Relaxed structures from a DFT study of interstitial H in amorphous Ga2O3

They can include metastable forms and reference structures, such as a clean host or a free molecule. Learned potentials proposed many of the starting structures, and made any amorphous part.

A periodic cell (Ga72HO108, charge -1), relaxed in r2SCAN:
181
Lattice="12.8758 0 0 0 12.8758 0 0 0 12.8758" pbc="T T T"
O 1.686 0.823 0.121
O 0.024 3.168 0.102
O 2.974 3.492 0.13
O 12.734 6.204 0.054
Ga 1.097 7.649 0.167
Ga 11.108 9.511 0.206
O 2.558 8.915 0.283
O 1.248 11.105 0.328
O 7.916 6.235 0.362
Ga 11.315 2.234 0.749
Ga 1.529 2.49 0.859
Ga 4.707 3.145 0.941
O 2.565 6.488 0.898
Ga 3.859 7.825 0.889
O 12.023 0.485 1.037
O 12.705 8.85 0.978
O 8.285 12.07 0.993
O 4.615 1.257 1.156
O 10.701 4.363 1.205
Ga 6.741 7.405 1.244
Ga 6.929 10.793 1.177
O 6.306 4.1 1.321
O 7.582 9.059 1.414
O 9.492 2.066 1.452
Ga 12.165 5.42 1.559
O 10.403 9.403 1.936
Ga 1.241 10.41 2.04
Ga 8.813 0.513 2.179
Ga 2.612 5.211 2.249
O 4.811 8.627 2.246
O 5.54 11.452 2.176
O 3.807 3.767 2.536
O 0.773 4.846 2.531
Ga 5.452 0.39 2.588
O 11.36 6.741 2.586
O 1.529 2.317 2.729
O 11.685 2.376 2.662
Ga 11.929 8.48 2.707
O 2.748 11.076 2.747
O 7.135 1.151 2.807
O 6.271 6.464 2.787
Ga 11.966 0.179 2.874
Ga 6.948 4.74 2.897
Ga 8.841 9.257 2.866
Ga 9.96 3.242 3.009
O 8.766 4.75 3.08
O 0.957 8.776 3.109
O 12.807 11.338 3.128
Ga 4.279 10.301 3.163
O 10.152 12.762 3.309
O 3.318 6.362 3.522
Ga 0.086 3.352 3.553
O 7.998 10.683 3.593
Ga 10.044 6.025 3.72
O 8.831 7.552 3.658
Ga 3.107 2.468 3.805
Ga 4.929 7.363 3.839
O 4.357 1.008 3.95
O 11.112 4.436 4.069
O 6.411 3.652 4.313
O 9.218 2.143 4.412
O 11.383 9.136 4.421
Ga 7.376 2.018 4.535
O 3.767 8.833 4.548
O 12.246 0.844 4.628
Ga 1.984 8.407 4.57
O 6.224 8.398 4.772
Ga 12.619 10.469 4.795
O 4.702 11.208 4.847
Ga 10.355 0.686 5.087
O 2.221 1.395 5.213
O 2.906 3.848 5.153
Ga 7.719 7.444 5.176
Ga 7.761 11.463 5.205
O 6.896 0.319 5.273
O 0.248 3.745 5.341
Ga 3.187 5.645 5.324
O 10.725 6.493 5.446
Ga 3.623 12.764 5.356
O 5.036 6.046 5.495
O 1.754 6.867 5.523
O 1.108 9.566 5.727
Ga 5.199 9.66 5.792
Ga 0.594 0.178 5.947
Ga 11.781 4.949 5.906
O 7.821 5.697 5.9
Ga 10.569 8.273 5.851
Ga 6.273 4.558 6.014
O 9.32 12.115 5.965
O 12.074 11.65 6.086
O 2.127 11.93 6.093
Ga 1.581 2.846 6.247
O 8.774 8.598 6.165
O 6.807 10.489 6.503
O 6.929 2.712 6.61
Ga 6.291 0.875 6.919
O 10.357 1.389 6.881
O 4.548 0.371 7.036
O 0.464 1.496 7.208
O 4.553 8.663 7.229
Ga 1.92 10.351 7.246
H 4.251 2.998 7.273
O 12.79 5.98 7.287
O 11.296 9.139 7.274
Ga 1.462 6.948 7.372
O 10.976 4.209 7.479
O 3.13 5.971 7.464
Ga 5.03 6.881 7.635
Ga 7.566 9.186 7.637
Ga 9.33 0.035 7.661
O 6.952 7.4 7.732
O 5.523 5.058 7.775
Ga 8.286 6.046 7.752
Ga 11.689 10.895 7.81
O 1.829 3.506 7.951
O 7.664 0.646 8.112
Ga 3.566 4.172 8.069
Ga 11.032 2.499 8.171
O 0.591 11.258 8.187
O 9.905 6.681 8.282
O 1.511 8.572 8.277
O 3.485 10.773 8.273
Ga 7.849 2.67 8.361
Ga 3.89 12.56 8.646
O 7.862 4.534 8.678
Ga 11.538 5.662 8.651
O 10.513 12.032 8.728
Ga 1.181 2.034 8.932
Ga 10.543 8.477 8.879
O 8.919 9.305 8.894
Ga 4.569 9.338 9.054
O 2.264 0.426 9.206
O 6.414 9.903 9.185
O 9.437 2.294 9.253
O 6.282 2.601 9.417
O 12.269 2.278 9.473
Ga 6.006 4.441 9.508
O 11.902 7.41 9.519
O 4.797 7.461 9.518
O 11.678 9.974 9.689
Ga 0.455 8.96 9.839
Ga 1.066 12.005 9.776
O 4.061 4.264 9.867
O 5.27 12.6 9.887
O 12.255 5.005 10.293
Ga 7.843 9.739 10.374
O 1.559 10.405 10.53
O 1.542 2.892 10.607
Ga 10.832 11.661 10.658
O 12.631 12.68 10.822
Ga 5.792 1.575 10.881
O 6.438 5.514 10.944
O 4.227 9.731 10.87
Ga 12.614 3.322 11.038
Ga 5.852 7.259 10.991
Ga 9.169 1.956 11.088
O 9.059 10.867 11.064
O 3.944 1.459 11.22
Ga 3.267 3.22 11.164
O 7.548 8.088 11.162
Ga 5.198 11.265 11.157
Ga 11.92 6.665 11.284
O 0.679 7.83 11.268
O 7.439 0.965 11.434
O 10.081 5.864 11.408
O 9.913 0.317 11.501
O 10.803 2.826 11.797
O 8.38 3.55 11.919
O 5.51 3.197 12.041
Ga 8.948 7.189 12.012
O 10.461 8.229 11.978
Ga 2.611 10.348 12.025
Ga 8.32 12.291 11.998
O 6.707 10.975 12.148
Ga 9.92 4.38 12.418
Ga 6.881 4.455 12.444
O 11.423 11.112 12.391
O 3.871 11.69 12.413
Ga 3.438 0.525 12.749
Ga 0.032 12.35 12.652
O 5.361 7.374 12.804

A periodic cell (Ga72HO108, charge -1), relaxed in HSE06:
181
Lattice="12.8758 0 0 0 12.8758 0 0 0 12.8758" pbc="T T T"
O 1.692 0.819 0.131
O 0.026 3.151 0.091
O 2.975 3.481 0.116
O 12.737 6.202 0.05
Ga 1.096 7.648 0.157
Ga 11.111 9.498 0.214
O 2.56 8.903 0.254
O 1.234 11.096 0.34
O 7.909 6.248 0.361
Ga 11.322 2.236 0.759
Ga 1.531 2.486 0.854
Ga 4.706 3.146 0.934
O 2.566 6.494 0.907
Ga 3.856 7.829 0.885
O 12.024 0.483 1.046
O 12.703 8.831 0.981
O 8.278 12.083 0.991
O 4.617 1.26 1.157
O 10.716 4.359 1.2
Ga 6.738 7.411 1.244
Ga 6.928 10.802 1.18
O 6.298 4.113 1.32
O 7.57 9.067 1.426
O 9.502 2.073 1.464
Ga 12.166 5.428 1.556
O 10.405 9.395 1.942
Ga 1.241 10.427 2.059
Ga 8.81 0.522 2.173
O 4.8 8.626 2.247
O 5.547 11.456 2.192
Ga 2.611 5.218 2.254
O 3.794 3.767 2.521
O 0.772 4.851 2.524
Ga 5.449 0.394 2.589
O 11.366 6.74 2.59
O 1.53 2.332 2.722
O 11.691 2.378 2.669
Ga 11.933 8.477 2.71
O 2.759 11.073 2.74
O 7.134 1.151 2.81
O 6.275 6.468 2.784
Ga 11.952 0.172 2.88
Ga 6.955 4.745 2.893
Ga 8.841 9.255 2.866
Ga 9.967 3.244 3.015
O 8.773 4.752 3.074
O 0.957 8.793 3.117
O 12.805 11.34 3.142
Ga 4.282 10.301 3.17
O 10.141 12.777 3.308
Ga 0.09 3.363 3.546
O 3.325 6.36 3.525
O 8.012 10.677 3.607
Ga 10.049 6.024 3.719
O 8.836 7.553 3.665
Ga 3.103 2.469 3.799
Ga 4.931 7.361 3.835
O 4.349 1.006 3.945
O 11.113 4.437 4.068
O 6.43 3.659 4.314
O 9.216 2.15 4.416
O 11.396 9.126 4.426
Ga 7.377 2.022 4.53
O 3.772 8.831 4.544
O 12.231 0.824 4.634
Ga 1.991 8.412 4.571
O 6.221 8.384 4.779
Ga 12.622 10.46 4.803
O 4.69 11.202 4.858
Ga 10.347 0.698 5.088
O 2.888 3.855 5.135
O 2.224 1.398 5.202
Ga 7.722 7.441 5.176
Ga 7.766 11.471 5.205
O 6.898 0.329 5.277
O 0.242 3.738 5.336
Ga 3.192 5.645 5.323
O 10.732 6.488 5.442
Ga 3.618 12.77 5.36
O 5.035 6.03 5.494
O 1.771 6.875 5.526
O 1.126 9.574 5.725
Ga 10.569 8.265 5.847
Ga 5.207 9.656 5.791
Ga 0.583 0.173 5.95
Ga 11.783 4.944 5.907
O 7.815 5.702 5.907
Ga 6.269 4.562 6.018
O 9.318 12.134 5.963
O 12.085 11.634 6.096
O 2.12 11.94 6.094
Ga 1.582 2.841 6.234
O 8.778 8.585 6.166
O 6.819 10.479 6.491
O 6.922 2.722 6.615
Ga 6.288 0.891 6.916
O 10.363 1.388 6.891
O 4.548 0.38 7.04
O 0.476 1.494 7.2
H 4.278 3.054 7.214
O 4.568 8.667 7.234
Ga 1.916 10.361 7.248
O 12.798 5.973 7.286
O 11.292 9.133 7.269
Ga 1.465 6.949 7.37
O 10.988 4.207 7.48
O 3.131 5.977 7.469
Ga 7.572 9.182 7.631
Ga 9.332 0.039 7.662
Ga 5.038 6.892 7.652
O 6.958 7.403 7.733
O 5.531 5.079 7.787
Ga 8.284 6.046 7.754
Ga 11.688 10.884 7.817
O 1.857 3.477 7.939
O 7.668 0.658 8.098
Ga 3.57 4.186 8.063
Ga 11.02 2.506 8.181
O 0.588 11.252 8.194
O 9.907 6.669 8.277
O 1.497 8.57 8.274
O 3.485 10.773 8.265
Ga 7.842 2.675 8.363
Ga 11.543 5.661 8.646
Ga 3.884 12.558 8.644
O 7.858 4.536 8.677
O 10.5 12.013 8.725
Ga 1.181 2.026 8.922
Ga 10.548 8.464 8.868
O 8.924 9.286 8.889
Ga 4.585 9.351 9.054
O 2.256 0.416 9.211
O 6.428 9.905 9.177
O 9.428 2.303 9.258
O 6.279 2.606 9.417
O 12.271 2.274 9.464
Ga 6.004 4.443 9.51
O 11.894 7.398 9.522
O 4.811 7.476 9.527
O 11.679 9.963 9.682
Ga 0.455 8.957 9.838
Ga 1.058 11.998 9.782
O 4.06 4.248 9.861
O 5.255 12.6 9.89
O 12.242 4.994 10.292
Ga 7.852 9.724 10.358
O 1.552 10.403 10.537
O 1.537 2.89 10.593
Ga 10.817 11.654 10.66
O 12.623 12.659 10.831
Ga 5.795 1.586 10.882
O 4.226 9.752 10.857
Ga 12.612 3.313 11.031
O 6.425 5.507 10.953
Ga 5.859 7.255 10.999
Ga 9.168 1.953 11.09
O 9.038 10.873 11.053
O 3.952 1.464 11.226
Ga 3.255 3.212 11.154
O 7.551 8.085 11.16
Ga 5.191 11.277 11.166
Ga 11.92 6.653 11.282
O 0.668 7.823 11.262
O 7.437 0.968 11.428
O 10.087 5.863 11.43
O 9.898 0.309 11.492
O 10.804 2.815 11.801
O 8.387 3.549 11.931
O 5.522 3.19 12.048
Ga 8.95 7.188 12.018
O 10.453 8.229 11.988
Ga 2.604 10.353 12.028
Ga 8.306 12.29 11.994
O 6.692 10.998 12.163
Ga 6.885 4.448 12.448
Ga 9.931 4.37 12.419
O 11.407 11.1 12.392
O 3.856 11.695 12.411
Ga 0.011 12.333 12.659
Ga 3.44 0.531 12.752
O 5.361 7.389 12.805

A periodic cell (Ga72HO108, charge +1), relaxed in r2SCAN:
181
Lattice="12.8758 0 0 0 12.8758 0 0 0 12.8758" pbc="T T T"
O 0.026 3.056 0.047
Ga 1.096 7.612 0.105
Ga 10.999 9.486 0.117
O 1.693 0.768 0.161
O 2.948 3.503 0.23
O 2.533 8.882 0.231
O 7.883 6.23 0.33
O 1.175 11.041 0.352
Ga 11.309 2.207 0.712
Ga 3.845 7.812 0.833
O 12.541 8.64 0.789
Ga 1.516 2.433 0.886
O 2.57 6.473 0.867
O 11.989 0.453 1.026
Ga 4.74 3.126 0.977
O 8.305 12.051 0.966
O 4.636 1.239 1.149
O 10.758 4.343 1.242
Ga 6.707 7.412 1.214
Ga 6.95 10.776 1.17
O 6.331 4.094 1.321
O 9.5 2.061 1.429
O 7.582 9.041 1.401
Ga 12.223 5.427 1.528
O 10.414 9.445 1.904
Ga 8.825 0.494 2.147
Ga 1.3 10.612 2.124
Ga 2.646 5.16 2.162
O 4.816 8.632 2.175
O 5.573 11.439 2.178
O 0.814 4.811 2.496
Ga 5.47 0.371 2.581
O 11.716 2.34 2.641
O 3.857 3.751 2.568
O 11.417 6.733 2.567
Ga 11.933 8.505 2.603
O 7.15 1.14 2.781
O 1.552 2.298 2.755
O 6.3 6.475 2.792
Ga 8.86 9.247 2.83
O 2.835 11.242 2.756
Ga 11.955 0.262 2.882
Ga 6.989 4.751 2.881
Ga 9.987 3.226 2.992
O 0.951 8.898 2.975
O 8.812 4.744 3.078
Ga 4.305 10.319 3.137
O 12.835 11.449 3.186
O 10.15 12.776 3.312
Ga 0.103 3.351 3.549
O 3.364 6.315 3.463
O 8.865 7.544 3.624
O 8.024 10.665 3.577
Ga 10.089 6.02 3.677
Ga 3.163 2.451 3.783
Ga 4.908 7.402 3.759
O 4.399 1.003 3.961
O 11.201 4.401 4.051
O 6.407 3.649 4.268
O 9.213 2.164 4.413
O 3.738 8.862 4.449
O 11.392 9.117 4.374
Ga 7.366 2.01 4.492
Ga 1.95 8.475 4.467
O 12.216 0.914 4.667
O 6.197 8.397 4.73
Ga 12.56 10.488 4.79
O 4.714 11.211 4.849
Ga 10.317 0.687 5.079
Ga 7.692 7.416 5.083
O 6.931 0.294 5.248
O 2.234 1.386 5.19
O 3.124 3.827 5.231
Ga 3.155 5.667 5.242
Ga 7.787 11.433 5.186
O 0.411 3.813 5.327
Ga 3.636 12.746 5.338
O 10.719 6.469 5.414
O 1.729 6.911 5.405
O 4.982 6.093 5.573
O 1.101 9.597 5.674
Ga 11.844 4.968 5.828
O 7.728 5.67 5.845
Ga 10.538 8.262 5.797
Ga 5.216 9.671 5.771
Ga 0.596 0.201 5.895
Ga 6.18 4.521 5.96
O 9.326 12.106 5.974
O 12.066 11.673 6.091
O 2.118 11.966 6.095
Ga 1.749 2.873 6.194
O 8.735 8.498 6.163
O 6.831 10.469 6.484
O 6.796 2.685 6.576
Ga 6.3 0.811 6.88
O 10.356 1.397 6.887
O 4.542 0.395 7.044
O 0.454 1.617 7.158
O 12.804 5.985 7.223
Ga 1.357 7.11 7.236
O 4.531 8.674 7.17
O 11.268 9.108 7.236
Ga 1.904 10.389 7.226
O 11.133 4.095 7.387
O 2.968 6.117 7.468
Ga 5.016 6.881 7.516
Ga 7.537 9.137 7.632
Ga 9.364 0.02 7.66
Ga 11.64 2.35 7.745
Ga 8.263 6.041 7.658
O 6.895 7.334 7.721
O 5.235 4.879 7.757
Ga 11.699 10.855 7.813
O 2.38 3.153 7.906
O 7.711 0.709 8.094
O 9.894 6.57 8.246
O 1.449 8.658 8.216
O 0.584 11.319 8.165
Ga 7.715 2.654 8.309
O 3.483 10.769 8.256
Ga 3.383 4.586 8.352
O 7.734 4.526 8.551
Ga 11.53 5.616 8.552
Ga 3.91 12.533 8.649
O 10.581 12.074 8.72
Ga 10.553 8.436 8.877
O 8.907 9.19 8.873
Ga 1.362 2.004 9.027
Ga 4.569 9.316 9.012
O 6.415 9.859 9.145
O 2.272 0.376 9.23
O 12.384 2.201 9.415
O 9.285 2.505 9.404
O 6.164 2.6 9.398
H 9.583 3.426 9.443
O 4.728 7.415 9.433
Ga 5.957 4.448 9.498
O 11.892 7.331 9.488
O 11.687 9.924 9.633
Ga 0.447 8.942 9.827
Ga 1.021 11.984 9.793
O 5.266 12.603 9.916
O 4.021 4.422 10.031
O 12.217 4.875 10.173
Ga 7.882 9.698 10.358
O 1.518 10.387 10.543
O 1.593 3.018 10.59
Ga 10.758 11.757 10.647
O 4.225 9.696 10.837
O 8.909 11.119 10.753
O 12.611 12.701 10.839
Ga 5.732 1.571 10.882
O 6.458 5.531 10.883
Ga 5.77 7.255 10.927
Ga 12.598 3.231 11.011
O 7.426 8.082 11.117
O 3.9 1.48 11.247
Ga 12.113 6.466 11.175
O 0.756 7.712 11.164
Ga 5.196 11.22 11.153
Ga 9.066 2.015 11.276
Ga 3.3 3.271 11.287
O 7.37 1.042 11.521
O 9.867 0.394 11.57
O 10.229 6.023 11.597
O 10.772 2.897 11.777
O 9.952 8.653 11.801
O 5.447 3.259 12.042
O 8.384 3.671 11.963
Ga 8.87 7.244 11.985
Ga 2.586 10.331 12.02
Ga 8.245 12.318 11.973
O 6.701 10.979 12.156
O 11.35 11.105 12.325
Ga 6.841 4.537 12.446
O 3.849 11.658 12.396
Ga 9.944 4.466 12.482
Ga 12.841 12.291 12.655
Ga 3.441 0.493 12.769
O 12.861 6.043 12.842
O 5.331 7.302 12.769

A periodic cell (Ga72HO108, charge +1), relaxed in HSE06:
181
Lattice="12.8758 0 0 0 12.8758 0 0 0 12.8758" pbc="T T T"
O 0.03 3.054 0.039
Ga 1.092 7.616 0.095
Ga 11.013 9.477 0.132
O 1.697 0.776 0.169
O 2.952 3.497 0.219
O 2.534 8.874 0.196
O 7.887 6.235 0.322
O 1.17 11.046 0.361
Ga 11.32 2.212 0.725
Ga 3.845 7.821 0.818
O 12.559 8.649 0.812
Ga 1.518 2.438 0.883
O 2.572 6.484 0.875
O 11.992 0.456 1.032
Ga 4.736 3.128 0.972
O 8.292 12.062 0.968
O 4.634 1.244 1.155
O 10.77 4.341 1.234
Ga 6.718 7.413 1.2
Ga 6.942 10.785 1.175
O 6.319 4.111 1.322
O 9.512 2.066 1.441
O 7.569 9.05 1.409
Ga 12.222 5.434 1.524
O 10.416 9.43 1.911
Ga 8.82 0.503 2.141
Ga 1.29 10.614 2.131
Ga 2.648 5.174 2.17
O 4.794 8.645 2.169
O 5.575 11.447 2.195
O 0.815 4.823 2.488
Ga 5.466 0.378 2.585
O 11.722 2.343 2.649
O 3.844 3.753 2.555
O 11.419 6.733 2.567
Ga 11.937 8.501 2.615
O 2.828 11.235 2.75
O 7.147 1.144 2.782
O 1.553 2.319 2.75
O 6.302 6.484 2.776
Ga 8.857 9.244 2.828
Ga 11.943 0.253 2.885
Ga 6.993 4.759 2.877
Ga 9.993 3.229 2.997
O 0.951 8.907 2.997
O 8.816 4.747 3.069
Ga 4.297 10.33 3.143
O 12.827 11.446 3.192
O 10.139 12.79 3.309
Ga 0.107 3.365 3.539
O 3.385 6.314 3.469
O 8.863 7.544 3.627
O 8.034 10.658 3.587
Ga 10.09 6.021 3.672
Ga 4.91 7.422 3.731
Ga 3.158 2.456 3.781
O 4.388 1.004 3.958
O 11.201 4.406 4.046
O 6.425 3.658 4.27
O 9.213 2.17 4.416
O 3.744 8.868 4.446
O 11.401 9.114 4.38
Ga 7.369 2.015 4.484
Ga 1.959 8.484 4.48
O 12.204 0.893 4.667
O 6.191 8.38 4.733
Ga 12.564 10.484 4.796
O 4.698 11.208 4.86
Ga 10.312 0.695 5.077
Ga 7.692 7.411 5.084
O 6.931 0.305 5.247
O 2.234 1.396 5.188
O 3.111 3.838 5.22
Ga 3.175 5.673 5.242
Ga 7.79 11.44 5.184
O 0.404 3.811 5.318
Ga 3.63 12.752 5.344
O 10.727 6.469 5.403
O 1.763 6.921 5.42
O 4.99 6.075 5.598
O 1.114 9.609 5.677
Ga 11.847 4.971 5.824
Ga 10.539 8.256 5.792
Ga 5.219 9.665 5.767
Ga 0.586 0.203 5.898
O 7.73 5.67 5.85
Ga 6.188 4.525 5.965
O 9.32 12.127 5.97
O 12.073 11.663 6.099
O 2.109 11.981 6.097
Ga 1.747 2.88 6.185
O 8.739 8.487 6.157
O 6.84 10.455 6.466
O 6.783 2.696 6.582
Ga 6.295 0.826 6.871
O 10.369 1.393 6.894
O 4.544 0.394 7.044
O 0.456 1.624 7.151
O 12.809 5.99 7.215
Ga 1.368 7.104 7.245
O 4.549 8.673 7.175
O 11.261 9.108 7.229
Ga 1.897 10.4 7.23
O 11.152 4.095 7.382
O 2.973 6.123 7.496
Ga 5.023 6.88 7.526
Ga 7.543 9.128 7.618
Ga 9.366 0.028 7.658
Ga 11.649 2.355 7.739
Ga 8.265 6.037 7.66
O 6.902 7.33 7.714
O 5.233 4.882 7.776
Ga 11.694 10.85 7.816
O 2.373 3.164 7.898
O 7.711 0.721 8.074
O 9.899 6.558 8.235
O 1.437 8.658 8.214
O 3.482 10.769 8.243
O 0.576 11.317 8.172
Ga 7.701 2.658 8.314
Ga 3.385 4.586 8.359
Ga 11.54 5.614 8.546
O 7.727 4.527 8.552
Ga 3.904 12.53 8.645
O 10.55 12.044 8.722
Ga 10.56 8.425 8.862
O 8.913 9.174 8.862
Ga 1.365 2.006 9.015
Ga 4.583 9.322 9.01
O 6.429 9.857 9.129
O 2.264 0.374 9.226
O 12.391 2.197 9.407
O 9.266 2.511 9.413
O 6.16 2.603 9.403
O 4.754 7.426 9.441
H 9.559 3.429 9.453
Ga 5.951 4.446 9.506
O 11.886 7.319 9.483
O 11.688 9.912 9.624
Ga 0.449 8.946 9.824
Ga 1.012 11.987 9.794
O 5.249 12.604 9.917
O 4.015 4.407 10.037
O 12.219 4.871 10.17
Ga 7.884 9.682 10.33
O 1.512 10.394 10.544
O 1.589 3.011 10.579
Ga 10.747 11.74 10.653
O 4.223 9.721 10.819
O 8.91 11.073 10.798
O 12.6 12.682 10.844
Ga 5.733 1.58 10.89
O 6.451 5.518 10.896
Ga 5.792 7.248 10.932
Ga 12.597 3.225 11.003
O 7.449 8.075 11.114
Ga 12.099 6.463 11.169
O 0.732 7.718 11.162
Ga 5.183 11.236 11.162
O 3.906 1.482 11.258
Ga 9.065 2.001 11.274
Ga 3.285 3.26 11.282
O 9.847 0.372 11.55
O 7.368 1.031 11.509
O 10.221 5.988 11.578
O 10.776 2.874 11.781
O 10.014 8.595 11.821
O 8.391 3.651 11.981
Ga 8.888 7.226 11.978
Ga 2.576 10.342 12.02
Ga 8.23 12.306 11.972
O 5.465 3.243 12.05
O 6.678 11.004 12.173
O 11.345 11.095 12.331
Ga 6.85 4.52 12.45
O 3.833 11.665 12.396
Ga 9.954 4.444 12.478
Ga 12.825 12.281 12.66
Ga 3.439 0.499 12.777
O 12.846 6.061 12.841
O 5.34 7.328 12.765

A periodic cell (Ga72HO108, charge +1), relaxed in r2SCAN:
181
Lattice="12.8758 0 0 0 12.8758 0 0 0 12.8758" pbc="T T T"
O 1.76 0.718 0.108
O 0.026 3.007 0.052
Ga 1.075 7.596 0.115
Ga 10.976 9.525 0.131
O 2.508 8.896 0.239
O 2.878 3.469 0.266
O 7.773 6.264 0.33
O 0.988 11.05 0.466
Ga 11.276 2.254 0.735
O 2.541 6.473 0.848
Ga 3.815 7.799 0.808
O 12.491 8.607 0.763
Ga 1.51 2.357 0.884
Ga 4.755 3.182 1.006
O 8.38 12.073 0.966
O 12.002 0.501 1.074
O 4.69 1.264 1.107
O 10.749 4.335 1.22
Ga 7.028 10.81 1.222
Ga 6.588 7.468 1.256
O 6.52 3.858 1.386
O 7.601 9.033 1.377
O 9.502 2.082 1.48
Ga 12.205 5.415 1.538
O 10.419 9.463 1.924
Ga 2.621 5.128 2.122
O 4.888 8.565 2.11
Ga 8.866 0.497 2.178
Ga 1.261 10.638 2.231
O 5.591 11.443 2.163
O 0.799 4.807 2.503
Ga 5.49 0.386 2.557
O 3.882 3.777 2.579
O 11.409 6.724 2.58
Ga 11.922 8.494 2.6
O 2.896 11.215 2.558
O 11.725 2.351 2.683
O 7.185 1.099 2.809
O 1.56 2.287 2.756
O 6.247 6.39 2.761
Ga 8.86 9.221 2.834
Ga 11.974 0.311 2.944
Ga 7.016 4.704 2.9
Ga 9.991 3.22 3.045
O 0.932 8.896 2.963
O 8.833 4.743 3.114
Ga 4.325 10.305 3.091
O 12.849 11.485 3.277
O 3.301 6.308 3.44
O 10.176 12.794 3.362
O 8.024 10.68 3.519
Ga 0.124 3.355 3.574
O 8.856 7.521 3.612
Ga 10.103 6.009 3.716
Ga 3.174 2.451 3.788
Ga 4.894 7.325 3.773
O 4.426 1.007 3.935
O 11.206 4.397 4.085
O 6.405 3.612 4.293
O 3.736 8.847 4.342
Ga 1.95 8.439 4.441
O 11.404 9.106 4.38
Ga 7.386 1.986 4.509
O 9.229 2.169 4.467
O 12.24 0.909 4.739
O 6.213 8.384 4.655
Ga 12.549 10.475 4.843
O 4.679 11.207 4.803
Ga 10.354 0.715 5.148
Ga 7.697 7.41 5.087
Ga 7.822 11.46 5.141
O 2.277 1.349 5.16
O 3.096 3.801 5.227
Ga 3.107 5.635 5.219
O 6.93 0.288 5.262
Ga 3.635 12.765 5.332
O 0.414 3.79 5.355
O 1.676 6.893 5.38
O 4.96 6.105 5.503
O 10.724 6.448 5.453
O 1.133 9.585 5.656
Ga 5.264 9.682 5.687
O 7.743 5.645 5.814
Ga 10.576 8.242 5.808
Ga 11.83 4.898 5.883
Ga 0.589 0.171 6.011
Ga 6.202 4.487 5.958
O 9.341 12.099 5.981
O 8.771 8.523 6.111
O 2.156 11.944 6.15
Ga 1.715 2.787 6.221
O 12.082 11.646 6.156
O 6.859 10.464 6.401
O 6.881 2.671 6.608
Ga 6.324 0.813 6.901
O 10.35 1.367 6.955
O 4.559 0.377 7.05
O 4.536 8.688 7.055
O 0.586 1.543 7.238
Ga 1.329 7.081 7.218
O 11.327 9.085 7.236
Ga 1.923 10.345 7.228
O 12.796 5.935 7.263
O 11.014 4.143 7.446
O 2.968 6.117 7.387
Ga 5.027 6.884 7.411
Ga 8.278 6.033 7.617
O 6.918 7.352 7.596
Ga 7.598 9.154 7.563
O 5.235 4.853 7.657
Ga 9.331 12.858 7.689
O 2.417 3.142 7.897
Ga 11.729 10.835 7.866
O 7.67 0.64 8.145
Ga 11.06 2.469 8.23
O 1.456 8.624 8.212
O 0.63 11.272 8.215
Ga 7.832 2.672 8.326
Ga 3.375 4.593 8.277
O 9.866 6.604 8.273
O 3.488 10.711 8.315
O 7.699 4.567 8.568
Ga 11.495 5.613 8.59
Ga 3.866 12.496 8.608
O 10.584 12.048 8.736
O 8.974 9.237 8.816
Ga 10.588 8.422 8.864
Ga 4.665 9.302 8.883
Ga 1.33 1.998 8.981
O 6.499 9.854 9.03
O 2.317 0.372 9.321
O 9.414 2.408 9.27
O 4.745 7.39 9.287
O 6.22 2.588 9.374
Ga 5.906 4.42 9.422
O 12.37 2.222 9.478
O 11.889 7.306 9.511
O 11.727 9.888 9.652
Ga 0.492 8.932 9.838
Ga 1.066 11.97 9.83
O 4.051 4.465 9.946
O 5.247 12.463 9.892
O 12.186 4.874 10.223
Ga 7.96 9.706 10.296
H 7.403 5.848 10.38
Ga 5.807 1.287 10.601
O 1.662 3.012 10.575
O 1.598 10.368 10.591
Ga 10.721 11.816 10.649
O 6.522 5.651 10.734
O 8.856 11.2 10.717
O 4.604 9.405 10.832
O 12.618 12.678 10.838
Ga 5.601 7.643 10.911
Ga 12.667 3.246 11.043
Ga 9.129 2.09 11.111
O 7.414 8.108 11.06
Ga 12.104 6.467 11.201
O 0.763 7.699 11.173
Ga 5.203 11.091 11.196
O 4.116 1.595 11.273
Ga 3.383 3.372 11.318
O 7.393 1.102 11.465
O 9.878 0.45 11.561
O 10.203 6.126 11.689
O 10.759 2.929 11.787
O 9.832 8.778 11.842
O 8.348 3.763 11.851
Ga 8.25 12.389 11.985
Ga 8.823 7.334 12.083
O 5.211 3.811 12.166
Ga 2.351 10.456 12.242
O 6.686 11.096 12.232
O 3.763 11.642 12.249
O 11.282 11.15 12.329
Ga 9.931 4.489 12.444
Ga 6.848 4.599 12.546
Ga 3.525 0.537 12.694
O 5.28 7.263 12.72
Ga 12.749 12.341 12.666
O 12.861 6.018 12.852
